Relaxed structures from a DFT study of W on Hf's site in free-standing monolayer 1T-HfS2

They can include metastable forms and reference structures, such as a clean host or a free molecule. Learned potentials proposed many of the starting structures, and made any amorphous part.

A slab (Hf35S72W, charge +1, net moment 1 μB), relaxed in rev-vdW-DF2:
108
Lattice="21.7761 0 0 -10.888 18.8586 0 0 0 19" pbc="T T F"
S 5.421 1.057 8.039
S -1.817 7.313 8.047
S 1.815 7.316 8.044
S -3.638 10.468 8.038
S 0.002 10.468 8.031
S 3.637 10.472 8.043
S -5.461 13.62 8.03
S -1.818 13.622 8.023
S 1.823 13.622 8.031
S 5.459 13.628 8.044
S 12.683 13.636 8.04
S -7.287 16.779 8.02
S -3.637 16.777 8.03
S 0.003 16.775 8.038
S 3.646 16.775 8.047
S 1.713 0.99 8.059
S 16.371 1.048 8.074
S 20.073 0.984 8.106
S 9.067 1.057 8.059
S 12.715 1.055 8.064
S -0.008 4.15 8.053
S 3.61 4.165 8.063
S 7.25 4.186 8.075
S 10.889 4.192 8.083
S 14.53 4.183 8.085
S 18.166 4.157 8.074
S 5.444 7.324 8.065
S 9.075 7.333 8.079
S 12.702 7.332 8.083
S 16.331 7.319 8.065
S 7.267 10.482 8.065
S 10.887 10.487 8.075
S 14.506 10.478 8.059
S 9.086 13.649 8.063
S 7.29 16.79 8.053
S 10.887 16.88 8.06
Hf 3.642 0.012 9.458
Hf 7.264 0 9.496
Hf 10.889 0 9.501
Hf 14.514 -0.001 9.507
Hf 1.8 3.117 9.504
Hf 9.072 3.146 9.526
Hf 12.702 3.145 9.53
Hf 16.334 3.142 9.541
Hf -1.811 3.152 9.53
Hf 5.439 3.151 9.519
Hf -3.63 6.289 9.507
Hf 0.007 6.283 9.489
Hf 3.623 6.277 9.504
Hf 7.255 6.289 9.522
Hf 10.886 6.287 9.536
Hf 14.515 6.285 9.53
Hf -5.444 9.428 9.501
Hf -1.812 9.429 9.478
Hf 1.818 9.427 9.487
Hf 5.443 9.429 9.505
Hf 9.069 9.43 9.522
Hf 12.699 9.429 9.527
Hf -7.256 12.567 9.497
Hf -3.627 12.574 9.472
Hf 0.002 12.571 9.471
Hf 3.632 12.57 9.487
Hf 7.263 12.582 9.504
Hf 10.878 12.573 9.52
Hf -5.446 15.717 9.458
Hf -1.815 15.713 9.472
Hf 1.816 15.713 9.478
Hf 5.45 15.71 9.488
Hf 9.088 15.74 9.505
Hf 12.699 15.698 9.46
W -10.88 18.853 9.511
Hf 7.252 18.851 9.529
S -0.004 1.98 10.946
S 3.599 2.062 10.95
S 1.801 5.208 10.946
S -3.62 8.38 10.944
S -0.001 8.371 10.932
S 3.62 8.376 10.945
S -5.444 11.54 10.938
S -1.816 11.527 10.922
S 1.811 11.526 10.929
S 5.443 11.535 10.945
S -7.281 14.704 10.924
S -3.644 14.676 10.916
S -0.003 14.668 10.921
S 3.637 14.674 10.932
S 7.278 14.695 10.946
S -5.487 17.812 10.923
S -1.828 17.803 10.937
S 1.821 17.803 10.944
S -9.181 17.873 10.896
S 9.171 17.872 10.946
S 7.242 2.082 10.957
S 10.886 2.083 10.965
S 14.526 2.082 10.971
S 18.175 2.079 10.977
S -1.798 5.218 10.96
S 5.428 5.23 10.965
S 9.065 5.236 10.975
S 12.707 5.236 10.98
S 16.348 5.237 10.971
S 7.251 8.386 10.966
S 10.886 8.389 10.976
S 14.527 8.389 10.965
S 9.072 11.542 10.965
S 12.706 11.546 10.958
S 10.901 14.71 10.95
S 5.47 17.806 10.959

A slab (Hf35S72W, net moment 2 μB), relaxed in rev-vdW-DF2:
108
Lattice="21.7761 0 0 -10.888 18.8586 0 0 0 19" pbc="T T F"
S 1.738 1.004 8.011
S 5.418 1.043 8.031
S 9.068 1.049 8.042
S -0.018 4.17 8.032
S 3.611 4.176 8.039
S -1.816 7.321 8.045
S 1.814 7.327 8.046
S -3.636 10.473 8.041
S 0.007 10.473 8.041
S -5.458 13.622 8.042
S -1.814 13.623 8.035
S 1.828 13.623 8.049
S -7.289 16.757 8.029
S -3.638 16.763 8.03
S 0.006 16.764 8.04
S 12.716 1.047 8.051
S 16.372 1.038 8.072
S 20.053 0.998 8.069
S 7.248 4.189 8.052
S 10.888 4.195 8.059
S 14.529 4.189 8.064
S 18.163 4.166 8.053
S 5.441 7.332 8.063
S 9.073 7.337 8.071
S 12.703 7.336 8.077
S 16.331 7.326 8.06
S 3.636 10.479 8.06
S 7.263 10.488 8.076
S 10.888 10.488 8.077
S 14.507 10.482 8.062
S 5.461 13.634 8.066
S 12.685 13.646 8.059
S 9.083 13.655 8.085
S 3.654 16.765 8.054
S 7.302 16.786 8.072
S 10.89 16.867 8.068
W 0 -0.002 9.499
Hf 3.558 0 9.456
Hf 7.231 0.002 9.48
Hf 10.888 0 9.489
Hf 14.545 -0.001 9.5
Hf 18.217 -0.001 9.542
Hf -1.812 3.138 9.501
Hf 1.779 3.081 9.459
Hf 5.419 3.129 9.482
Hf 9.063 3.136 9.494
Hf 12.702 3.135 9.499
Hf 16.337 3.127 9.508
Hf -3.628 6.284 9.5
Hf 0.012 6.273 9.491
Hf 3.617 6.261 9.501
Hf 7.247 6.281 9.508
Hf 10.883 6.283 9.521
Hf 14.516 6.28 9.523
Hf -5.444 9.429 9.502
Hf -1.808 9.427 9.48
Hf 1.822 9.425 9.504
Hf 5.444 9.429 9.516
Hf 9.066 9.432 9.519
Hf 12.696 9.432 9.527
Hf -7.259 12.573 9.502
Hf -3.628 12.579 9.478
Hf 0.006 12.575 9.484
Hf 3.641 12.577 9.51
Hf 7.272 12.597 9.523
Hf 10.875 12.585 9.522
Hf -9.074 15.718 9.503
Hf -5.447 15.733 9.482
Hf -1.813 15.723 9.487
Hf 1.825 15.723 9.496
Hf 5.467 15.729 9.519
Hf 9.108 15.777 9.545
S -0.003 1.991 10.931
S 3.587 2.069 10.929
S 7.238 2.089 10.936
S 10.884 2.091 10.944
S -1.801 5.213 10.947
S 1.802 5.198 10.929
S 5.43 5.217 10.948
S -3.621 8.377 10.942
S -0.004 8.371 10.937
S -5.444 11.535 10.943
S -1.817 11.525 10.928
S 1.812 11.526 10.945
S -7.272 14.696 10.946
S -3.639 14.673 10.928
S -0.002 14.67 10.934
S -5.48 17.821 10.917
S -1.826 17.813 10.929
S 1.819 17.814 10.94
S -9.164 17.862 10.933
S 14.525 2.093 10.955
S 18.174 2.1 10.968
S 9.064 5.228 10.956
S 12.703 5.23 10.963
S 16.345 5.233 10.956
S 3.623 8.369 10.951
S 7.255 8.376 10.965
S 10.885 8.382 10.971
S 14.525 8.385 10.962
S 5.446 11.53 10.962
S 9.077 11.533 10.975
S 12.707 11.538 10.962
S 3.638 14.677 10.952
S 7.276 14.689 10.971
S 10.908 14.693 10.974
S 5.466 17.82 10.962
S 9.149 17.855 10.989

A slab (Hf35S72W, charge -1, net moment 3 μB), relaxed in rev-vdW-DF2:
108
Lattice="21.7761 0 0 -10.888 18.8586 0 0 0 19" pbc="T T F"
S 1.744 1.008 8.025
S 20.032 1.008 8.025
S 0 4.162 8.043
S -7.285 16.778 8.043
S 7.285 16.778 8.042
S 10.888 16.844 8.024
S 5.414 1.038 8.053
S 9.065 1.046 8.057
S 12.711 1.046 8.058
S 16.361 1.039 8.054
S 3.606 4.171 8.054
S 7.249 4.186 8.055
S 10.888 4.19 8.061
S 14.526 4.186 8.056
S 18.17 4.17 8.054
S -1.807 7.321 8.053
S 1.807 7.321 8.053
S 5.438 7.329 8.058
S 9.072 7.335 8.061
S 12.704 7.335 8.061
S 16.338 7.329 8.057
S -3.629 10.477 8.051
S 0 10.472 8.051
S 3.63 10.477 8.051
S 7.26 10.485 8.057
S 10.888 10.488 8.056
S 14.516 10.486 8.057
S -5.452 13.633 8.052
S -1.819 13.623 8.051
S 1.819 13.623 8.051
S 5.452 13.634 8.052
S 9.08 13.651 8.053
S 12.696 13.651 8.054
S -3.645 16.764 8.052
S 0 16.764 8.051
S 3.644 16.765 8.053
Hf 3.534 0 9.5
Hf 7.22 0.001 9.501
Hf 10.888 0.001 9.502
Hf 14.556 0.001 9.502
Hf 18.239 0.002 9.499
Hf -1.769 3.062 9.5
Hf 1.767 3.063 9.501
Hf 5.413 3.126 9.488
Hf 9.063 3.135 9.502
Hf 12.711 3.136 9.503
Hf 16.361 3.128 9.488
Hf -3.61 6.254 9.501
Hf 0 6.252 9.513
Hf 3.61 6.254 9.502
Hf 7.246 6.282 9.502
Hf 10.888 6.287 9.51
Hf 14.529 6.283 9.503
Hf -5.444 9.43 9.501
Hf -1.817 9.417 9.501
Hf 1.817 9.417 9.501
Hf 5.444 9.43 9.502
Hf 9.071 9.442 9.502
Hf 12.705 9.443 9.502
Hf -7.277 12.607 9.502
Hf -3.641 12.578 9.501
Hf 0 12.573 9.494
Hf 3.642 12.577 9.501
Hf 7.279 12.607 9.501
Hf 10.888 12.608 9.489
Hf -5.475 15.734 9.512
Hf -1.825 15.724 9.501
Hf 1.823 15.724 9.501
Hf 5.472 15.733 9.511
Hf -9.122 15.796 9.501
Hf 9.118 15.799 9.5
W -10.887 18.856 9.499
S 7.243 2.095 10.949
S -1.808 5.208 10.947
S 1.808 5.208 10.948
S 5.436 5.225 10.95
S 16.34 5.226 10.95
S -3.628 8.373 10.945
S 0 8.371 10.948
S 3.628 8.374 10.946
S -5.45 11.531 10.946
S -1.816 11.525 10.943
S 1.816 11.525 10.943
S 5.451 11.531 10.945
S 9.08 11.539 10.95
S 12.695 11.539 10.95
S -7.282 14.69 10.948
S -3.639 14.674 10.947
S 0 14.67 10.943
S 3.64 14.674 10.947
S 7.282 14.69 10.947
S -5.474 17.821 10.947
S -1.823 17.814 10.945
S 1.823 17.814 10.946
S 5.475 17.821 10.947
S 0 2.014 10.974
S 3.603 2.081 10.958
S 10.888 2.096 10.952
S 14.533 2.096 10.95
S 18.172 2.081 10.957
S 9.068 5.236 10.952
S 12.707 5.236 10.953
S 7.258 8.382 10.952
S 10.888 8.388 10.952
S 14.518 8.382 10.952
S 10.888 14.698 10.958
S -9.143 17.852 10.976
S 9.143 17.852 10.975
